Relaxed structures: Pnma GdScO3(001) on I-42d CuInS2(110)

2 cells of GdScO3(001) on 2 of CuInS2(110), with [010] along [1-10]; the film is strained by −1.7% and −3.3% in the plane and +2.3% along its normal. The learned potential PET-MAD placed the film on the substrate, for up to three pairs of terminations. DFT then relaxed up to 6 Å on each side of the interface, with the rest of the substrate held and the rest of the film rigid, and the same atoms of each slab alone.

The interface (24 Cu, 28 Gd, 24 In, 84 O, 48 S and 28 Sc atoms), relaxed in r2SCAN+rVV10:
236
Lattice="4.4591 6.3681 0 -9.0945 6.3681 0 0 0 56" pbc="T T F"
S 1.046 3.769 7.343
S -1.272 10.137 7.343
S -1.075 0.843 7.466
S -3.393 7.211 7.466
Cu -0.854 2.984 8.143
In -5.427 5.997 8.075
In 1.35 5.997 8.075
Cu -3.172 9.352 8.143
Cu -4.719 3.312 9.324
Cu 2.058 3.312 9.324
S -2.435 3.916 9.412
S -4.753 10.284 9.412
In -9.027 6.399 9.492
In -2.251 6.399 9.492
S -6.765 7.344 9.632
S 0.012 7.344 9.632
S -5.639 4.064 11.317
S 1.138 4.064 11.317
In -1.183 3.179 11.426
Cu -5.688 6.367 11.426
Cu 1.089 6.367 11.426
In -3.501 9.547 11.426
S -3.504 7.072 11.551
S 3.273 7.072 11.551
S -6.908 7.072 13.263
S -0.131 7.072 13.263
Cu 0 0 13.376
In -4.547 3.184 13.376
In 2.229 3.184 13.376
Cu -2.318 6.368 13.376
S -2.231 4.072 13.489
S -4.549 10.441 13.489
S -1.072 0.888 15.207
S -3.39 7.256 15.207
Cu -1.159 3.184 15.319
In -5.706 6.368 15.319
In 1.071 6.368 15.319
Cu -3.477 9.552 15.319
S 1.028 3.888 15.432
S -1.29 10.256 15.432
S -2.36 3.888 17.15
S -4.678 10.256 17.15
In 0 0 17.263
Cu -4.547 3.184 17.263
Cu 2.23 3.184 17.263
In -2.318 6.368 17.263
S -6.778 7.256 17.376
S -0.001 7.257 17.376
S -5.619 4.072 19.094
S 1.157 4.073 19.094
In -1.159 3.184 19.206
Cu -5.706 6.368 19.206
Cu 1.071 6.368 19.206
In -3.477 9.552 19.206
S -3.519 7.072 19.319
S 3.257 7.072 19.319
S -6.908 7.072 21.037
S -0.131 7.072 21.037
Cu 0 0 21.15
In -4.547 3.184 21.15
In 2.23 3.184 21.15
Cu -2.318 6.368 21.15
S -2.231 4.072 21.263
S -4.549 10.441 21.263
S -1.072 0.888 22.981
S -3.39 7.256 22.981
Cu -1.159 3.184 23.093
In -5.706 6.368 23.093
In 1.071 6.368 23.093
Cu -3.477 9.552 23.093
S 1.028 3.888 23.206
S -1.29 10.256 23.206
S -2.356 3.851 24.907
S -4.709 10.251 24.89
In -9.043 6.36 25.01
Cu -0.055 9.496 24.991
Cu 2.189 3.22 25.071
In -2.353 6.321 25.057
S -0.042 7.23 25.146
S -6.749 7.298 25.166
S -5.581 4.172 26.726
In -3.331 9.511 26.804
S 1.064 4.144 26.887
In -1.186 3.08 26.957
Cu 0.985 6.45 27.037
S 3.209 7.002 27.009
Cu -5.704 6.462 27.079
S -3.461 7.062 27.191
In -6.88 9.225 28.606
Cu -1.895 6.363 28.785
S -4.577 10.174 28.821
S -2.246 4.102 28.907
Cu 4.08 6.097 28.869
S -7.117 6.823 28.887
S 0.142 7.359 28.941
In -4.807 3.565 28.982
O -4.729 5.324 30.267
O 2.552 5.998 30.297
O -1.965 9.35 30.254
O -0.157 2.481 30.402
O 2.264 3.339 30.705
Gd -4.262 7.876 30.711
Gd 0.357 4.751 30.779
O -2.443 6.684 30.893
Gd -2.078 1.664 31.095
Gd -6.666 4.934 31.3
Sc -3.105 4.827 31.427
Sc -7.764 7.968 31.379
Sc -0.932 7.955 31.376
Sc -5.462 11.11 31.406
O -3.879 2.95 31.784
O -8.504 6.133 31.893
O 0.328 6.48 32.227
O -5.859 7.23 32.163
O -4.156 9.617 32.167
O -1.289 4.237 32.271
O 0.96 2.283 33.187
O 2.791 4.935 33.16
O -3.602 5.438 33.218
O -1.66 8.194 33.2
O -1.663 1.379 33.283
O -6.211 4.561 33.389
Sc -0.741 3.121 33.989
Gd -1.61 6.109 33.996
Sc -5.268 6.291 34.022
Sc 1.478 6.287 33.99
Gd -6.188 9.265 34.036
Sc -3.062 9.443 34.01
Gd -4.38 3.276 34.12
Gd -8.962 6.487 34.165
O 0.169 4.842 34.69
O -4.381 8.018 34.676
O -2.372 3.635 35.138
O -6.926 6.855 35.121
O 0.4 7.63 35.123
O -4.173 10.812 35.105
O -0.132 2.089 35.754
O -4.679 5.273 35.754
O 2.618 6.069 35.769
O -1.93 9.253 35.769
O -2.145 6.458 36.134
O -6.692 9.642 36.134
Gd -2.078 1.66 36.76
Sc -2.998 4.675 36.816
Gd -6.625 4.844 36.76
Sc -7.545 7.859 36.816
Sc -0.768 7.861 36.815
Sc -5.315 11.045 36.815
Gd 0.63 4.507 36.871
Gd -3.917 7.691 36.871
O -3.853 2.893 37.497
O -8.4 6.077 37.497
O -1.317 4.08 37.881
O 0.392 6.467 37.864
O -5.864 7.264 37.881
O -4.156 9.651 37.864
O 0.955 2.484 38.539
O -3.592 5.668 38.539
O 2.665 4.874 38.553
O -1.883 8.058 38.553
O -1.58 1.301 38.922
O -6.127 4.485 38.922
Gd -1.645 6.099 39.549
Gd -6.192 9.283 39.549
Sc -0.724 3.083 39.603
Sc -5.272 6.267 39.603
Sc 1.505 6.267 39.602
Sc -3.042 9.451 39.602
Gd -4.351 3.253 39.656
Gd -8.899 6.437 39.656
O 0.129 4.865 40.284
O -4.418 8.049 40.284
O -2.405 3.68 40.667
O -6.952 6.864 40.667
O 0.345 7.66 40.65
O -4.202 10.844 40.65
O -0.132 2.089 41.328
O -4.679 5.273 41.328
O 2.618 6.069 41.343
O -1.93 9.253 41.343
O -2.145 6.458 41.708
O -6.692 9.642 41.708
Gd -2.078 1.66 42.334
Gd -6.625 4.844 42.334
Gd 0.63 4.507 42.445
Sc -2.998 4.675 42.39
Gd -3.917 7.691 42.445
Sc -7.545 7.859 42.39
Sc -0.768 7.861 42.39
Sc -5.315 11.045 42.39
O -3.853 2.893 43.071
O -8.4 6.077 43.071
O 0.392 6.467 43.438
O -4.156 9.651 43.438
O -1.317 4.08 43.455
O -5.864 7.264 43.455
O 1.004 2.543 44.078
O 2.627 4.825 44.093
O -3.543 5.727 44.078
O -1.92 8.009 44.093
O -1.559 1.293 44.43
O -6.106 4.477 44.43
Sc -0.693 3.038 45.135
Gd -1.632 6.084 45.108
Sc -5.241 6.222 45.135
Sc 1.555 6.246 45.133
Gd -6.179 9.268 45.108
Sc -2.992 9.431 45.133
Gd -4.358 3.242 45.267
Gd -8.906 6.426 45.267
O 0.135 4.849 45.814
O -4.412 8.033 45.814
O -2.366 3.644 46.18
O -6.914 6.828 46.18
O 0.396 7.601 46.174
O -4.151 10.785 46.174
O -0.029 1.955 46.759
O -4.576 5.139 46.759
O 2.796 5.996 46.762
O -1.752 9.18 46.762
O -2.146 6.445 47.623
O -6.693 9.629 47.623
Gd -1.985 1.592 47.887
Sc -2.871 4.499 47.921
Gd 0.557 4.558 47.908
Gd -6.532 4.777 47.887
Sc -7.418 7.683 47.921
Gd -3.991 7.742 47.908
Sc -0.564 7.794 47.924
Sc -5.111 10.978 47.924
O -3.949 2.964 48.544
O -8.496 6.148 48.544
O -1.204 3.605 48.702
O 0.846 6.536 48.707
O -5.751 6.79 48.702
O -3.701 9.72 48.707

The strained slab of Pnma GdScO3(001) alone (28 Gd, 84 O and 28 Sc atoms), relaxed in r2SCAN+rVV10:
140
Lattice="4.4591 6.3681 0 -9.0945 6.3681 0 0 0 32" pbc="T T F"
O -0.23 2.616 6.849
O -4.781 5.799 6.847
O -2.445 9.134 6.847
O 2.102 5.948 6.851
O -1.672 6.108 6.89
O -6.21 9.286 6.898
Gd 0.109 4.861 7.365
Gd -4.429 8.039 7.383
Gd -2.054 1.631 7.665
Gd -6.607 4.817 7.669
Sc -3.181 4.904 7.666
Sc -1.056 7.938 7.668
Sc -7.723 8.088 7.669
Sc -5.602 11.119 7.671
O -3.934 2.947 7.84
O -8.484 6.134 7.837
O -1.483 4.151 8.827
O 0.229 6.598 8.827
O -6.033 7.33 8.831
O -4.312 9.788 8.829
O 0.904 2.37 9.474
O 2.722 4.97 9.477
O -3.643 5.561 9.469
O -1.832 8.152 9.472
O -1.648 1.346 9.777
O -6.187 4.524 9.777
Gd -1.658 6.101 10.392
Gd -6.204 9.285 10.393
Sc -0.75 3.119 10.456
Gd -4.371 3.259 10.49
Sc -5.298 6.3 10.46
Sc 1.45 6.267 10.459
Gd -8.926 6.448 10.498
Sc -3.094 9.453 10.462
O 0.14 4.838 11.133
O -4.407 8.022 11.133
O -2.426 3.635 11.549
O 0.378 7.667 11.54
O -4.168 10.852 11.541
O -6.974 6.816 11.551
O -0.138 2.078 12.177
O -4.685 5.262 12.177
O 2.611 6.058 12.192
O -1.936 9.242 12.192
O -2.151 6.447 12.557
O -6.698 9.631 12.557
Gd -2.084 1.649 13.183
Sc -3.004 4.664 13.239
Gd -6.631 4.834 13.183
Sc -7.551 7.848 13.239
Sc -0.774 7.85 13.239
Sc -5.322 11.034 13.239
Gd 0.624 4.497 13.294
Gd -3.924 7.681 13.294
O -3.859 2.882 13.92
O -8.406 6.066 13.92
O -1.323 4.069 14.304
O 0.385 6.456 14.287
O -5.87 7.253 14.304
O -4.162 9.64 14.287
O 0.949 2.473 14.962
O 2.659 4.863 14.976
O -3.598 5.657 14.962
O -1.889 8.048 14.976
O -1.586 1.29 15.345
O -6.133 4.474 15.345
Sc -0.73 3.072 16.026
Gd -1.651 6.089 15.972
Sc -5.278 6.256 16.026
Sc 1.499 6.256 16.025
Gd -6.198 9.273 15.972
Sc -3.048 9.44 16.025
Gd -4.357 3.242 16.079
Gd -8.905 6.426 16.079
O 0.123 4.854 16.707
O -4.424 8.038 16.707
O -2.411 3.669 17.09
O -6.958 6.853 17.09
O 0.339 7.649 17.073
O -4.208 10.833 17.073
O -0.138 2.078 17.751
O -4.685 5.262 17.751
O 2.611 6.058 17.766
O -1.936 9.242 17.766
O -2.151 6.447 18.131
O -6.698 9.631 18.131
Gd -2.084 1.649 18.758
Sc -3.004 4.664 18.813
Gd -6.631 4.834 18.758
Sc -7.551 7.848 18.813
Sc -0.774 7.85 18.813
Sc -5.322 11.034 18.813
Gd 0.624 4.497 18.868
Gd -3.924 7.681 18.868
O -3.859 2.882 19.495
O -8.406 6.066 19.495
O -1.323 4.069 19.878
O 0.385 6.456 19.861
O -5.87 7.253 19.878
O -4.162 9.64 19.861
O 0.998 2.532 20.501
O 2.621 4.814 20.516
O -3.549 5.716 20.501
O -1.926 7.998 20.516
O -1.565 1.282 20.853
O -6.112 4.466 20.853
Gd -1.638 6.074 21.531
Gd -6.185 9.258 21.531
Sc -0.699 3.027 21.558
Sc -5.247 6.211 21.558
Sc 1.549 6.236 21.557
Sc -2.998 9.42 21.557
Gd -4.364 3.232 21.69
Gd -8.912 6.416 21.69
O 0.129 4.838 22.238
O -4.418 8.022 22.238
O -2.373 3.634 22.604
O -6.92 6.817 22.604
O 0.39 7.591 22.597
O -4.157 10.775 22.597
O -0.035 1.944 23.182
O -4.582 5.128 23.182
O 2.79 5.985 23.186
O -1.758 9.169 23.186
O -2.152 6.435 24.046
O -6.699 9.619 24.046
Gd -1.991 1.582 24.31
Sc -2.877 4.488 24.344
Gd 0.551 4.547 24.332
Gd -6.538 4.766 24.31
Sc -7.424 7.672 24.344
Gd -3.997 7.731 24.332
Sc -0.57 7.783 24.347
Sc -5.117 10.967 24.347
O -3.955 2.953 24.967
O -8.502 6.137 24.967
O -1.21 3.595 25.125
O 0.84 6.525 25.13
O -5.757 6.779 25.125
O -3.707 9.709 25.13
